Relaxed surfaces of La2Pt8As (Amm2)

Miller indices refer to the conventional cell with roughly a = 4.3 Å, b = 17.8 Å, c = 5.5 Å. A slab's termination, or an adsorbate's site, needn't be the most stable one. Unless it was free, the lattice is the bulk crystal's, which may come from another functional.

A (010) slab (1 As, 2 La and 8 Pt atoms), relaxed in RPBE with the first 5 atoms held:
11
Lattice="4.3536 0 0 0 5.5682 0 0 0 22.5902" pbc="T T F"
Pt 2.177 1.435 10.298
Pt 2.177 4.219 10.251
Pt 0 0.015 11.125
La 0 2.767 12.504
Pt 2.177 0.042 12.729
Pt 2.177 2.394 7.733
La 0 0.141 8.176
Pt 0 2.883 9.285
Pt 2.177 2.091 14.533
Pt 0 5.56 14.485
As 2.177 4.458 14.956

A (010) slab (1 As, 2 La and 8 Pt atoms), relaxed in RPBE with the first 6 atoms held:
11
Lattice="4.3536 0 0 0 5.5682 0 0 0 22.5902" pbc="T T F"
Pt 2.177 2.394 6.483
La 0 0.141 6.926
Pt 0 2.883 8.035
Pt 2.177 1.435 9.048
Pt 2.177 4.219 9.001
Pt 0 0.015 9.875
La 0 2.81 11.381
Pt 2.177 0.01 11.47
Pt 0 5.529 13.236
Pt 2.177 2.056 13.31
As 2.177 4.441 13.73

A (010) slab (1 As, 2 La and 8 Pt atoms), relaxed in RPBE with the first 5 atoms held:
11
Lattice="4.3536 0 0 0 5.5682 0 0 0 22.5902" pbc="T T F"
As 2.177 4.458 6.384
Pt 2.177 2.091 6.807
Pt 0 5.56 6.855
Pt 2.177 0.042 8.611
La 0 2.767 8.836
Pt 0 5.566 10.219
Pt 2.177 1.441 11.068
Pt 2.177 4.21 11.161
Pt 0 2.865 12.081
La 0 0.123 13.185
Pt 2.177 2.381 13.637

A (010) slab with H added as an adsorbate (2 As, 1 H, 4 La and 16 Pt atoms), relaxed in RPBE with the first 10 atoms held:
23
Lattice="4.3536 5.5682 0 -4.3536 5.5682 0 0 0 22.5902" pbc="T T F"
As -2.177 4.458 6.384
As 2.177 4.458 6.384
Pt -2.177 7.659 6.807
Pt 2.177 7.659 6.807
Pt 0 5.56 6.855
Pt 0 11.128 6.855
Pt -2.177 5.61 8.611
Pt 2.177 5.61 8.611
La 0 2.767 8.836
La 0 8.335 8.836
Pt -4.33 5.591 10.215
Pt -0.023 5.591 10.215
Pt 2.177 4.204 11.009
Pt 2.177 7.053 11.017
Pt -2.177 6.99 11.208
Pt -2.177 4.243 11.289
Pt -0.005 2.838 12.029
Pt 0.005 8.406 12.029
La 0.152 5.654 13.167
La 4.203 5.655 13.166
Pt 2.177 3.175 13.547
Pt 2.177 7.927 13.672
H 2.173 7.321 15.161

A (010) slab with CO added as an adsorbate (2 As, 1 C, 4 La, 1 O and 16 Pt atoms), relaxed in RPBE with the first 10 atoms held:
24
Lattice="4.3536 5.5682 0 -4.3536 5.5682 0 0 0 22.5902" pbc="T T F"
As -2.177 4.458 6.384
As 2.177 4.458 6.384
Pt -2.177 7.659 6.807
Pt 2.177 7.659 6.807
Pt 0 5.56 6.855
Pt 0 11.128 6.855
Pt -2.177 5.61 8.611
Pt 2.177 5.61 8.611
La 0 2.767 8.836
La 0 8.335 8.836
Pt 0.014 5.583 10.209
Pt 4.34 5.584 10.209
Pt -2.176 7.021 11.024
Pt -2.177 4.217 11.14
Pt 2.177 4.243 11.203
Pt 2.176 6.985 11.251
Pt 0.007 2.841 12.012
Pt -0.007 8.409 12.015
La -4.267 5.653 13.15
La -0.089 5.651 13.15
Pt -2.178 8.036 13.566
Pt -2.176 2.989 13.667
C -2.167 3.023 15.508
O -2.162 3.057 16.682

A (010) slab (2 As, 4 La and 16 Pt atoms), relaxed in RPBE with the first 10 atoms held:
22
Lattice="4.3536 5.5682 0 -4.3536 5.5682 0 0 0 22.5902" pbc="T T F"
As -2.177 4.458 6.384
As 2.177 4.458 6.384
Pt -2.177 7.659 6.807
Pt 2.177 7.659 6.807
Pt 0 5.56 6.855
Pt 0 11.128 6.855
Pt -2.177 5.61 8.611
Pt 2.177 5.61 8.611
La 0 2.767 8.836
La 0 8.335 8.836
Pt 0 0.047 10.218
Pt 0 5.616 10.218
Pt -2.177 4.175 11.018
Pt 2.177 4.175 11.02
Pt -2.177 6.985 11.161
Pt 2.177 6.986 11.162
Pt 0.001 2.755 12.073
Pt -0.001 8.323 12.072
La 0 5.516 13.173
La -0.001 11.084 13.172
Pt -2.177 3.33 13.604
Pt 2.177 3.329 13.606

A (010) slab with CO2H added as an adsorbate (2 As, 1 C, 1 H, 4 La, 2 O and 16 Pt atoms), relaxed in RPBE with the first 10 atoms held:
26
Lattice="4.3536 5.5682 0 -4.3536 5.5682 0 0 0 22.5902" pbc="T T F"
As -2.177 4.458 6.384
As 2.177 4.458 6.384
Pt -2.177 7.659 6.807
Pt 2.177 7.659 6.807
Pt 0 5.56 6.855
Pt 0 11.128 6.855
Pt -2.177 5.61 8.611
Pt 2.177 5.61 8.611
La 0 2.767 8.836
La 0 8.335 8.836
Pt -4.35 5.568 10.229
Pt -0.004 5.57 10.229
Pt 2.178 7.015 11.015
Pt -2.177 7.018 11.105
Pt -2.176 4.226 11.158
Pt 2.176 4.228 11.167
Pt -0.026 2.846 12.038
Pt 0.027 8.415 12.036
La 0.048 0.078 13.246
La -0.037 5.647 13.243
Pt 2.179 2.882 13.586
Pt 2.177 7.86 13.595
O -2.176 5.94 14.885
C -2.17 7.222 15.102
O -2.156 7.526 16.435
H 2.202 2.932 16.481

A (010) slab with CO2H added as an adsorbate (2 As, 1 C, 1 H, 4 La, 2 O and 16 Pt atoms), relaxed in RPBE with the first 10 atoms held:
26
Lattice="4.3536 5.5682 0 -4.3536 5.5682 0 0 0 22.5902" pbc="T T F"
As -2.177 4.458 6.384
As 2.177 4.458 6.384
Pt -2.177 7.659 6.807
Pt 2.177 7.659 6.807
Pt 0 5.56 6.855
Pt 0 11.128 6.855
Pt -2.177 5.61 8.611
Pt 2.177 5.61 8.611
La 0 2.767 8.836
La 0 8.335 8.836
Pt -4.35 5.567 10.23
Pt -0.004 5.567 10.23
Pt 2.177 7.016 11.011
Pt -2.177 7.015 11.106
Pt -2.176 4.225 11.16
Pt 2.176 4.224 11.167
Pt -0.029 2.847 12.04
Pt 0.029 8.416 12.037
La 0.035 0.079 13.243
La -0.035 5.65 13.242
Pt 2.179 2.869 13.58
Pt 2.176 7.828 13.603
O -2.179 5.958 14.952
C -2.18 7.252 15.128
O -2.19 7.658 16.431
H -2.195 6.844 16.983

A (010) slab (2 As, 4 La and 16 Pt atoms), relaxed in RPBE with the first 10 atoms held:
22
Lattice="4.3536 5.5682 0 -4.3536 5.5682 0 0 0 22.5902" pbc="T T F"
As -2.177 4.458 6.384
As 2.177 4.458 6.384
Pt -2.177 7.659 6.807
Pt 2.177 7.659 6.807
Pt 0 5.56 6.855
Pt 0 11.128 6.855
Pt -2.177 5.61 8.611
Pt 2.177 5.61 8.611
La 0 2.767 8.836
La 0 8.335 8.836
Pt -4.352 5.568 10.22
Pt -0.002 5.568 10.22
Pt 2.177 7.024 11.036
Pt 2.177 4.204 11.145
Pt -2.177 6.998 11.092
Pt -2.177 4.21 11.153
Pt -0.02 2.856 12.082
Pt 0.02 8.424 12.081
La -0.051 0.105 13.179
La 0.051 5.673 13.179
Pt -2.177 8.138 13.595
Pt 2.177 7.782 13.677

A (010) slab with CO2H added as an adsorbate (2 As, 1 C, 1 H, 4 La, 2 O and 16 Pt atoms), relaxed in RPBE with the first 10 atoms held:
26
Lattice="4.3536 5.5682 0 -4.3536 5.5682 0 0 0 22.5902" pbc="T T F"
As -2.177 4.458 6.384
As 2.177 4.458 6.384
Pt -2.177 7.659 6.807
Pt 2.177 7.659 6.807
Pt 0 5.56 6.855
Pt 0 11.128 6.855
Pt -2.177 5.61 8.611
Pt 2.177 5.61 8.611
La 0 2.767 8.836
La 0 8.335 8.836
Pt 0.015 0.025 10.226
Pt -0.014 5.593 10.226
Pt 2.177 7.037 10.998
Pt 2.177 4.222 11.081
Pt -2.176 4.234 11.182
Pt -2.176 7.018 11.154
Pt -0.004 2.83 12.028
Pt 0.004 8.398 12.028
La -0.016 0.056 13.226
La 0.015 5.625 13.227
Pt 2.178 3.31 13.587
Pt 2.177 7.933 13.57
O -2.18 5.975 14.907
O -2.195 8.138 15.646
C -2.196 6.885 15.819
H -2.212 6.544 16.876

A (010) slab with CO2H added as an adsorbate (2 As, 1 C, 1 H, 4 La, 2 O and 16 Pt atoms), relaxed in RPBE with the first 10 atoms held:
26
Lattice="4.3536 5.5682 0 -4.3536 5.5682 0 0 0 22.5902" pbc="T T F"
As -2.177 4.458 6.384
As 2.177 4.458 6.384
Pt -2.177 7.659 6.807
Pt 2.177 7.659 6.807
Pt 0 5.56 6.855
Pt 0 11.128 6.855
Pt -2.177 5.61 8.611
Pt 2.177 5.61 8.611
La 0 2.767 8.836
La 0 8.335 8.836
Pt 0.019 0.032 10.243
Pt -0.018 5.599 10.243
Pt 2.178 4.173 10.966
Pt 2.177 7.032 11.005
Pt -2.176 4.222 11.174
Pt -2.176 6.988 11.188
Pt 0.004 2.817 12.039
Pt -0.003 8.385 12.039
La 0.109 5.624 13.321
La 4.246 5.623 13.321
Pt 2.178 3.349 13.545
Pt 2.177 8.039 13.559
O -3.305 5.691 15.485
O -1.044 5.701 15.482
C -2.174 5.711 16.058
H -2.172 5.741 17.168

A (010) slab with CO2H added as an adsorbate (2 As, 1 C, 1 H, 4 La, 2 O and 16 Pt atoms), relaxed in RPBE with the first 10 atoms held:
26
Lattice="4.3536 5.5682 0 -4.3536 5.5682 0 0 0 22.5902" pbc="T T F"
As -2.177 4.458 6.384
As 2.177 4.458 6.384
Pt -2.177 7.659 6.807
Pt 2.177 7.659 6.807
Pt 0 5.56 6.855
Pt 0 11.128 6.855
Pt -2.177 5.61 8.611
Pt 2.177 5.61 8.611
La 0 2.767 8.836
La 0 8.335 8.836
Pt -0.003 0.047 10.233
Pt 0.003 5.615 10.234
Pt -2.177 4.176 10.985
Pt 2.177 4.167 11.062
Pt -2.177 6.967 11.199
Pt 2.177 6.966 11.163
Pt -0.029 2.765 12.027
Pt 0.03 8.332 12.028
La 0.048 5.547 13.246
La 4.307 5.548 13.245
Pt 2.177 2.863 13.575
Pt -2.177 3.453 13.579
O 2.178 5.315 14.978
C 2.177 4.018 15.143
O 2.174 3.6 16.443
H 2.173 4.41 17.001

A (010) slab with CO added as an adsorbate (2 As, 1 C, 4 La, 1 O and 16 Pt atoms), relaxed in r2SCAN with the first 10 atoms held:
24
Lattice="4.2911 5.5055 0 -4.2911 5.5055 0 0 0 22.4987" pbc="T T F"
As -2.146 7.145 6.39
As 2.146 7.145 6.39
Pt 0 2.728 6.843
Pt -2.146 4.806 6.803
Pt 2.146 4.806 6.803
Pt 0 8.234 6.843
Pt -2.146 2.787 8.578
Pt 2.146 2.787 8.578
La 0 5.5 8.794
La 0 11.005 8.794
Pt -0.013 2.777 10.162
Pt 0.013 8.283 10.162
Pt 2.145 4.195 10.955
Pt -2.145 6.925 11.068
Pt 2.145 6.95 11.128
Pt -2.145 4.159 11.169
Pt -0.008 0.058 11.936
Pt 0.008 5.563 11.937
La 0.072 2.836 13.087
La -0.071 8.342 13.087
Pt 2.146 5.235 13.453
Pt -2.146 5.684 13.546
C -2.146 5.711 15.371
O -2.146 5.738 16.531

A (010) slab with CO2H added as an adsorbate (2 As, 1 C, 1 H, 4 La, 2 O and 16 Pt atoms), relaxed in r2SCAN with the first 10 atoms held:
26
Lattice="4.2911 5.5055 0 -4.2911 5.5055 0 0 0 22.4987" pbc="T T F"
As -2.146 7.145 6.39
As 2.146 7.145 6.39
Pt 0 2.728 6.843
Pt -2.146 4.806 6.803
Pt 2.146 4.806 6.803
Pt 0 8.234 6.843
Pt -2.146 2.787 8.578
Pt 2.146 2.787 8.578
La 0 5.5 8.794
La 0 11.005 8.794
Pt -0.005 2.763 10.181
Pt 0.005 8.269 10.181
Pt 2.146 4.191 10.943
Pt -2.145 4.192 11.035
Pt -2.145 6.936 11.084
Pt 2.146 6.935 11.101
Pt -0.021 0.053 11.96
Pt 0.022 5.559 11.962
La -0.043 2.811 13.18
La 0.046 8.317 13.18
Pt 2.147 5.098 13.473
Pt -2.145 5.638 13.477
O -2.141 3.134 14.718
C -2.14 4.406 14.962
O -2.134 4.67 16.281
H -2.132 5.633 16.36

A (010) slab with CO2H added as an adsorbate (2 As, 1 C, 1 H, 4 La, 2 O and 16 Pt atoms), relaxed in r2SCAN with the first 10 atoms held:
26
Lattice="4.2911 5.5055 0 -4.2911 5.5055 0 0 0 22.4987" pbc="T T F"
As -2.146 7.145 6.39
As 2.146 7.145 6.39
Pt 0 2.728 6.843
Pt -2.146 4.806 6.803
Pt 2.146 4.806 6.803
Pt 0 8.234 6.843
Pt -2.146 2.787 8.578
Pt 2.146 2.787 8.578
La 0 5.5 8.794
La 0 11.005 8.794
Pt -0.005 2.762 10.182
Pt 0.005 8.267 10.182
Pt 2.146 4.191 10.941
Pt -2.146 4.191 11.034
Pt -2.146 6.934 11.087
Pt 2.146 6.936 11.102
Pt -0.023 0.056 11.962
Pt 0.023 5.561 11.961
La -0.048 2.817 13.177
La 0.043 8.321 13.178
Pt 2.145 5.086 13.475
Pt -2.145 5.618 13.471
O -2.149 3.14 14.77
C -2.147 4.426 14.983
O -2.148 4.773 16.281
H -2.15 3.948 16.798

A (010) slab with CO2H added as an adsorbate (2 As, 1 C, 1 H, 4 La, 2 O and 16 Pt atoms), relaxed in r2SCAN with the first 10 atoms held:
26
Lattice="4.2911 5.5055 0 -4.2911 5.5055 0 0 0 22.4987" pbc="T T F"
As -2.146 7.145 6.39
As 2.146 7.145 6.39
Pt 0 2.728 6.843
Pt -2.146 4.806 6.803
Pt 2.146 4.806 6.803
Pt 0 8.234 6.843
Pt -2.146 2.787 8.578
Pt 2.146 2.787 8.578
La 0 5.5 8.794
La 0 11.005 8.794
Pt -0.009 2.779 10.194
Pt 0.014 8.268 10.173
Pt 2.149 4.187 10.954
Pt -2.146 6.896 10.994
Pt -2.151 4.157 11.11
Pt 2.14 6.94 11.137
Pt -0.026 0.043 11.93
Pt -0.027 5.547 11.964
La -0.065 8.341 13.134
La 0.096 2.798 13.227
Pt 2.095 5.216 13.456
Pt -2.167 5.714 13.516
C -3.46 5.835 14.958
O 0.216 1.355 15.334
O 0.328 10.142 15.461
H -0.465 10.373 15.982

A (010) slab (2 As, 4 La and 16 Pt atoms), relaxed in r2SCAN with the first 10 atoms held:
22
Lattice="4.2911 5.5055 0 -4.2911 5.5055 0 0 0 22.4987" pbc="T T F"
As -2.146 7.145 6.39
As 2.146 7.145 6.39
Pt 0 2.728 6.843
Pt -2.146 4.806 6.803
Pt 2.146 4.806 6.803
Pt 0 8.234 6.843
Pt -2.146 2.787 8.578
Pt 2.146 2.787 8.578
La 0 5.5 8.794
La 0 11.005 8.794
Pt 0 2.758 10.176
Pt 0 8.264 10.176
Pt -2.146 4.186 10.989
Pt 2.145 4.194 10.974
Pt -2.145 6.918 11.091
Pt 2.145 6.919 11.093
Pt -0.006 0.073 12.006
Pt 0.005 5.578 12.007
La 0.011 2.858 13.119
La -0.011 8.364 13.12
Pt 2.146 5.077 13.529
Pt -2.146 5.17 13.507

A (010) slab with CO2H added as an adsorbate (2 As, 1 C, 1 H, 4 La, 2 O and 16 Pt atoms), relaxed in r2SCAN with the first 10 atoms held:
26
Lattice="4.2911 5.5055 0 -4.2911 5.5055 0 0 0 22.4987" pbc="T T F"
As -2.146 7.145 6.39
As 2.146 7.145 6.39
Pt 0 2.728 6.843
Pt -2.146 4.806 6.803
Pt 2.146 4.806 6.803
Pt 0 8.234 6.843
Pt -2.146 2.787 8.578
Pt 2.146 2.787 8.578
La 0 5.5 8.794
La 0 11.005 8.794
Pt 0.008 2.768 10.173
Pt -0.008 8.286 10.213
Pt -2.116 4.207 10.936
Pt 2.127 4.193 11.027
Pt 2.136 6.926 11.023
Pt -2.137 6.936 11.095
Pt 0.016 0.042 11.879
Pt 0.006 5.592 12.016
La -0.039 2.795 13.167
La -0.125 8.387 13.276
Pt -2.154 5.149 13.449
Pt 2.167 5.663 13.477
O 1.908 3.024 14.612
C 2.143 4.255 15.093
O 3.385 4.686 15.061
H 1.506 4.588 15.92

A (010) slab with CO2H added as an adsorbate (2 As, 1 C, 1 H, 4 La, 2 O and 16 Pt atoms), relaxed in r2SCAN with the first 10 atoms held:
26
Lattice="4.2911 5.5055 0 -4.2911 5.5055 0 0 0 22.4987" pbc="T T F"
As -2.146 7.145 6.39
As 2.146 7.145 6.39
Pt 0 2.728 6.843
Pt -2.146 4.806 6.803
Pt 2.146 4.806 6.803
Pt 0 8.234 6.843
Pt -2.146 2.787 8.578
Pt 2.146 2.787 8.578
La 0 5.5 8.794
La 0 11.005 8.794
Pt -0.016 2.792 10.192
Pt 0.016 8.298 10.192
Pt 2.145 4.208 10.942
Pt -2.146 6.878 10.904
Pt -2.146 4.161 11.118
Pt 2.145 6.932 11.102
Pt 0.004 0.034 11.967
Pt -0.004 5.539 11.967
La 0.106 2.81 13.24
La -0.107 8.315 13.24
Pt -2.146 6.045 13.45
Pt 2.146 5.261 13.458
O -1.029 2.936 15.363
O 1.033 8.44 15.359
C -2.144 2.977 15.934
H -2.146 3.057 17.032
